Relaxed structures: amorphous La51Si49 oxynitride with 33% N

A learned potential made each cell by melting and quenching, and set its density. DFT then relaxed only the atoms.

A cell of the glass (La16N16O32Si16), relaxed in r2SCAN:
80
Lattice="10.5352 0 0 0 10.5352 0 0 0 10.5352" pbc="T T T"
La 6.508 7.282 0.102
Si 0.634 7.75 0.22
N 1.24 6.186 0.337
O 7.329 4.784 0.465
Si 1.16 2.663 0.581
O 6.876 2.031 0.718
O 10.134 3.179 0.662
La 4.182 2.016 0.8
O 1.487 9.004 0.948
O 9.713 7.812 0.98
Si 2.544 5.334 1.076
O 4.501 10.285 1.067
N 1.579 1.162 1.2
Si 9.138 9.379 1.337
N 2.255 3.682 1.361
N 7.554 9.161 1.733
La 9.516 5.289 1.804
Si 1.119 10.308 2.006
N 3.092 6.045 2.517
N 5.917 7.259 2.538
N 10.053 10.166 2.54
La 3.81 8.41 2.614
La 8.165 1.628 2.716
O 4.769 2.816 2.961
Si 7.299 8.145 3.117
O 8.283 3.84 3.192
O 8.392 6.84 3.328
O 2.054 10.133 3.327
O 0.597 5.326 3.511
La 6.181 5.213 3.568
La 2.026 2.512 3.755
Si 2.148 5.802 3.948
N 6.44 1.203 4.407
Si 5.092 2.197 4.46
N 7.281 8.935 4.644
N 2.05 7.272 4.885
O 3.714 1.453 4.956
N 2.556 4.483 5.024
O 4.302 8.863 5.026
La 0.422 9.492 5.067
O 0.411 1.672 5.209
Si 7.161 10.485 5.28
O 8.731 0.601 5.41
La 9.755 5.771 5.42
N 5.239 3.554 5.517
N 4.666 6.224 5.582
Si 3.567 7.535 5.654
Si 3.986 4.686 5.905
O 7.492 5.73 5.868
Si 9.666 1.726 6.176
O 9.126 3.265 6.345
O 9.686 8.033 6.558
La 6.554 7.693 6.713
La 3.916 10.449 6.744
O 6.624 10.352 6.849
O 1.679 10.214 6.856
La 6.887 3.94 7.076
O 3.562 7.997 7.255
O 3.716 4.577 7.634
O 9.804 1.208 7.734
N 10.334 5.812 7.842
Si 9.747 7.424 8.108
La 2.185 6.56 8.47
O 5.777 5.845 8.616
La 10.15 3.663 8.703
O 8.217 7.659 8.689
Si 4.644 4.743 9.037
La 1.057 0.056 9.085
La 7.681 0.369 9.108
O 7.941 2.926 9.088
N 0.446 8.172 9.105
O 3.491 10.483 9.205
O 5.914 9.453 9.424
O 1.47 2.548 9.481
N 5.381 3.314 9.5
Si 4.436 9.54 10.149
O 3.626 5.305 10.206
Si 6.901 3.371 10.303
O 4.089 7.993 10.461
O 9.351 10.258 10.463

A cell of the glass (La16N16O32Si16), relaxed in r2SCAN:
80
Lattice="10.5352 0 0 0 10.5352 0 0 0 10.5352" pbc="T T T"
La 8.874 3.91 0.036
O 9.808 8.764 0.084
N 2.089 1.284 0.235
N 4.348 2.865 0.275
O 5.433 5.417 0.282
O 9.794 1.339 0.581
Si 9.646 7.223 0.647
N 0.661 6.447 0.747
N 1.944 4.102 0.916
Si 2.791 2.716 1.042
Si 5.321 3.969 1.124
La 6.708 7.814 1.124
O 6.871 3.394 1.158
N 4.314 10.229 1.627
Si 0.801 4.977 1.765
Si 2.737 0.342 1.859
N 9.81 4.255 2.129
N 8.772 7.4 2.088
N 1.643 9.65 2.091
N 7.003 9.918 2.169
La 9.693 10.026 2.231
N 2.898 1.943 2.602
La 2.753 7.639 2.59
N 4.767 4.152 2.803
O 5.213 6.867 2.804
Si 5.547 10.493 2.878
O 1.341 5.579 3.25
N 5.685 1.617 3.318
Si 4.31 2.556 3.493
La 7.82 2.953 3.538
Si 5.324 5.525 3.727
La 9.45 6.192 4.042
N 9.028 1.044 4.191
O 6.865 5.229 4.254
La 1.128 3.023 4.412
O 10.172 8.699 4.361
O 5.271 9.79 4.377
O 2.262 8.132 4.927
La 7.556 9.127 4.899
O 3.676 2.533 4.996
O 9.684 4.104 5.109
O 4.503 5.797 5.128
Si 0.768 8.461 5.478
Si 9.08 1.134 5.875
O 8.169 7.134 5.95
La 4.641 0.696 6.297
O 0.359 7.094 6.305
O 7.778 2.133 6.358
O 1.768 4.19 6.37
N 0.027 1.767 6.469
La 2.608 6.266 6.534
O 0.918 9.667 6.615
O 8.684 10.247 6.625
La 6.403 6.042 6.694
O 6.099 8.617 6.918
Si 0.968 0.653 7.272
La 10.156 4.23 7.305
O 2.52 1.094 7.47
O 5.468 2.563 7.556
Si 7.073 2.766 7.732
O 7.621 4.319 7.773
O 4.299 5.401 8.327
La 9.455 8.622 8.342
Si 5.922 8.955 8.499
La 2.967 3.332 8.661
N 4.767 10.148 8.735
O 1.544 5.354 8.756
O 0.457 0.264 8.85
O 1.216 7.875 8.926
O 7.623 2.12 9.106
O 0.375 2.84 9.227
O 5.65 7.404 9.178
O 7.254 9.324 9.376
Si 4.549 6.271 9.691
La 2.733 9.562 9.69
Si 1.652 6.573 9.852
O 8.811 6.423 9.98
Si 0.48 1.455 10.088
N 3.229 7.039 10.368
La 6.175 0.897 10.531

A cell of the glass (La16N16O32Si16), relaxed in r2SCAN:
80
Lattice="10.5352 0 0 0 10.5352 0 0 0 10.5352" pbc="T T T"
O 2.308 0.776 0.027
N 9.673 2.404 0.023
O 6.17 4.051 0.029
O 8.738 9.414 0.083
Si 4.205 8.618 0.399
Si 4.717 3.49 0.474
La 10.141 5.319 0.533
N 4.494 6.925 0.629
O 4.734 1.791 0.661
O 0.394 8 0.738
O 1.592 3.627 0.978
La 6.768 0.037 1.147
Si 9.41 8.471 1.217
Si 3.403 0.831 1.254
O 8.489 7.106 1.297
Si 9.297 2.397 1.697
N 3.919 9.768 1.664
O 7.668 2.057 1.89
N 4.098 4.288 1.931
Si 4.602 6.002 2.058
Si 2.466 3.502 2.33
N 9.392 3.922 2.508
O 10.019 1.237 2.631
N 3.019 1.833 2.616
O 6.131 5.816 2.674
N 9.579 9.102 2.796
O 6.649 8.908 2.871
O 10.429 6.305 3.162
O 3.682 6.807 3.179
La 6.822 3.638 3.271
La 1.277 8.245 3.276
N 1.63 4.262 3.59
Si 9.704 0.014 3.724
Si 10.489 4.7 3.678
O 5.596 1.123 3.781
La 8.079 7.214 3.79
Si 3.882 1.524 4.109
La 4.822 8.878 4.065
N 8.329 0.393 4.696
N 0.446 10.386 4.843
N 3.307 0.105 4.866
Si 6.78 1.002 5.023
La 3.249 5.276 5.025
N 3.978 2.929 5.056
N 9.816 4.542 5.24
O 5.959 6.905 5.391
O 1.817 7.387 5.368
O 7.017 2.539 5.539
Si 1.832 0.255 5.791
La 9.854 2.309 5.885
O 8.964 7.683 6.027
O 6.184 10.465 6.114
N 1.704 1.838 6.536
Si 3.213 2.654 6.572
Si 2.26 8.048 6.8
La 8.354 9.548 6.915
Si 5.543 7.053 6.955
N 3.899 7.557 7.032
N 2.084 9.7 7.127
O 2.922 4.191 7.157
La 9.986 5.858 7.266
O 4.278 1.893 7.627
O 6.448 8.192 7.744
O 5.669 5.708 7.913
La 4.535 10.011 7.921
O 8.836 3.04 7.992
O 1.295 7.36 7.952
La 6.237 3.263 8.161
O 9.806 0.647 8.38
La 3.104 5.993 9.026
O 7.312 1.335 9.236
Si 8.888 1.826 9.155
O 0.95 4.964 9.163
O 8.739 6.001 9.205
La 1.531 2.744 9.33
La 0.937 9.547 9.443
O 3.758 3.771 9.735
O 3.088 8.653 9.733
La 6.864 6.906 9.999
O 5.568 9.172 10.141

A cell of the glass (La17N15O33Si15), relaxed in r2SCAN:
80
Lattice="10.5589 0 0 0 10.5589 0 0 0 10.5589" pbc="T T T"
N 6.457 10.407 0.266
N 7.472 5.455 0.512
O 1.043 6.446 0.541
N 3.676 0.878 0.604
La 3.694 3.359 0.732
La 10.189 4.62 0.653
O 4.698 5.577 0.811
Si 5.203 0.585 1.197
N 9.772 0.598 1.285
O 5.782 2.094 1.618
O 1.506 3.172 1.569
O 2.192 8.689 1.554
O 9.032 7.302 1.679
O 8.687 2.957 2.014
Si 7.7 6.361 1.952
La 7.965 9.5 2.023
La 1.835 0.361 2.055
La 4.165 7.461 2.181
O 6.557 7.492 2.349
O 5.32 10.201 2.576
Si 9.428 1.644 2.694
La 0.63 7.221 2.913
Si 1.216 3.409 3.177
O 0.3 4.765 3.251
O 7.884 5.513 3.348
La 6.568 3.377 3.479
N 8.26 0.844 3.65
N 0.299 2.033 3.645
N 2.669 6.526 3.718
N 2.751 3.597 3.998
O 5.033 5.334 4.012
N 3.439 0.795 4.239
Si 4.763 10.317 4.155
Si 3.431 5.196 4.427
O 4.369 8.744 4.357
N 0.567 9.246 4.671
N 8.238 8.867 4.787
Si 3.468 2.315 5.014
La 6.418 7.237 5.034
Si 7.774 10.52 4.999
O 6.115 0.016 5.061
O 4.96 2.834 5.344
La 9.39 4.647 5.298
O 10.161 6.874 5.344
O 7.589 3.387 5.418
Si 9.802 8.469 5.413
La 0.691 0.754 5.887
La 2.654 8.044 5.92
O 3.303 5.359 6.061
O 2.596 2.242 6.42
O 8.414 0.38 6.508
O 7.536 5.862 6.524
O 4.903 7.733 6.816
O 10.455 3.003 7.005
La 6.094 3.929 7.113
O 9.691 8.779 7.132
O 2.102 9.866 7.284
La 1.941 4.441 7.706
Si 8.617 9.885 7.795
O 8.036 3.391 8.285
Si 9.679 3.468 8.391
Si 4.68 7.361 8.376
N 7.342 9.038 8.44
O 5.587 0.696 8.496
La 8.23 6.655 8.539
O 3.063 6.955 8.5
La 3.243 0.851 8.639
N 10.176 5.091 8.663
N 5.801 6.208 8.888
O 9.365 0.126 9.017
O 2.911 3.154 9.177
Si 6.081 9.871 9.222
O 4.746 8.801 9.277
N 10.025 2.535 9.798
O 5.728 3.735 9.812
La 1.609 8.179 9.888
O 1.178 0.175 10.084
Si 10.286 0.906 10.201
La 7.456 2.221 10.347
Si 5.932 5.306 10.319

A cell of the glass (La16N16O32Si16), relaxed in r2SCAN:
80
Lattice="10.5352 0 0 0 10.5352 0 0 0 10.5352" pbc="T T T"
O 10.488 5.48 0.387
O 2.04 3.793 0.512
N 4.867 7.708 0.521
Si 3.065 7.742 0.904
Si 6.261 4.024 0.951
N 2.287 9.261 1.041
O 7.839 4.374 1.264
O 9.317 9.575 1.334
O 5.073 5.104 1.355
La 4.736 10.109 1.36
La 8.949 2.067 1.521
O 0.636 1.374 1.583
N 5.992 2.512 1.652
O 3.43 1.631 1.75
Si 5.087 6.677 1.922
N 3.519 7.154 2.506
La 9.153 5.879 2.587
Si 4.68 2.171 2.691
La 1.741 3.25 2.729
Si 8.446 9.515 2.714
N 6.729 9.451 2.764
O 0.828 7.075 2.936
N 6.373 6.598 2.986
La 0.877 10.137 3.032
O 9.983 3.592 3.128
O 8.965 0.384 3.456
Si 2.27 7.072 3.624
O 4.904 0.884 3.708
O 4.114 3.305 3.735
Si 6.925 8.003 3.745
N 8.708 8.116 3.703
O 1.565 1.378 4.301
O 2.574 5.723 4.5
La 6.088 4.664 4.586
O 2.307 8.392 4.707
O 8.271 5.293 4.774
O 7.187 2.646 4.991
La 6.795 0.351 5.082
N 6.551 8.147 5.401
La 9.352 3.186 5.513
La 3.293 1.549 5.693
Si 3.147 5.751 6.038
La 8.917 7.262 6.074
N 4.763 6.039 6.322
Si 1.979 8.507 6.346
O 2.761 4.172 6.44
O 10.425 5.194 6.418
O 0.464 9.165 6.414
Si 5.823 7.365 6.715
N 5.164 0.583 6.862
N 2.081 6.861 6.899
O 2.945 9.629 7.027
N 9.654 1.114 7.221
Si 0.777 5.897 7.573
O 7.066 6.632 7.625
Si 10.105 10.069 7.588
O 8.758 9.129 7.663
O 2.188 2.072 7.881
O 8.033 3.117 7.892
N 5.173 8.358 7.947
Si 4.444 9.911 7.891
Si 2.524 3.631 8.012
O 10.262 6.841 8.349
Si 8.859 1.839 8.554
O 3.966 3.787 8.707
N 1.393 4.728 8.657
La 5.707 2.067 8.777
O 0.431 9.938 8.98
La 4.568 6.055 9.216
O 7.735 0.857 9.331
La 8.583 5.086 9.363
La 7.173 8.861 9.38
N 4.398 0.09 9.477
O 9.702 2.5 9.806
O 6.289 4.256 9.855
La 1.902 1.014 10.137
Si 1.457 5.126 10.365
N 2.347 6.591 10.415
O 8.324 7.2 10.4
La 0.101 8.052 10.436

A cell of the glass (La16N16O32Si16), relaxed in r2SCAN:
80
Lattice="10.5352 0 0 0 10.5352 0 0 0 10.5352" pbc="T T T"
Si 3.107 4.112 0.185
N 6.975 9.084 0.58
N 8.895 0.52 0.738
Si 5.613 8.214 0.72
N 3.875 2.74 0.85
O 10.148 6.016 0.981
La 9.307 8.368 0.997
Si 1.24 6.239 1.125
N 1.895 4.698 1.204
O 1.78 1.064 1.381
O 9.584 3.355 1.749
La 2.299 9.2 1.708
O 5.654 7.033 1.8
La 6.096 2.304 1.927
Si 3.12 1.766 2.035
La 7.476 5.527 2.008
N 4.216 0.546 2.531
O 1.491 6.941 2.611
O 0.112 9.472 2.555
La 9.984 1.275 2.765
O 8.818 7.253 2.991
O 5.62 4.485 3.111
La 3.849 6.001 3.337
O 2.759 2.63 3.373
La 10.443 4.895 3.479
O 3.775 8.588 3.589
O 7.588 1.398 3.769
O 8.198 4.649 3.934
Si 4.422 10.09 3.911
O 0.505 2.823 4.618
La 10.126 8.258 4.574
N 5.919 9.866 4.674
Si 2.117 3.126 4.772
O 2.269 4.763 4.782
O 0.652 0.064 4.979
Si 6.729 0.786 5.057
N 3.469 0.036 5.378
La 6.625 4.475 5.466
N 5.605 2.032 5.641
O 10.24 6.025 5.583
O 4.688 6.159 5.598
O 1.835 8.394 5.898
Si 1.902 10.028 5.863
Si 4.072 1.482 6.215
N 2.787 2.619 6.237
La 4.713 8.328 6.325
N 7.751 0.566 6.432
La 10.179 1.603 6.643
O 9.12 3.679 6.713
O 9.497 9.081 6.841
Si 9.523 5.281 6.874
N 7.989 5.976 7.114
La 3.019 4.909 7.235
Si 8.121 9.754 7.382
O 1.615 10.481 7.412
O 6.995 8.517 7.587
O 4.365 1.069 7.815
O 0.189 5.426 8.031
O 5.419 4.271 8.059
La 6.498 2.018 8.181
O 3.242 7.216 8.179
La 0.655 7.995 8.227
Si 7.658 7.082 8.297
N 8.33 10.497 8.919
N 0.023 1.805 9.087
O 8.915 7.513 9.215
La 2.406 1.175 9.29
O 2.341 3.584 9.313
O 6.378 6.562 9.253
Si 5.673 5.073 9.484
Si 9.811 0.475 9.798
Si 3.383 7.101 9.833
O 0.393 9.781 9.934
La 10.427 3.947 10.147
N 4.091 5.468 10.113
O 6.311 1.133 10.352
N 1.786 7.25 10.434
Si 7.472 0.004 10.458
O 6.611 4.183 10.476
N 4.174 8.456 10.497
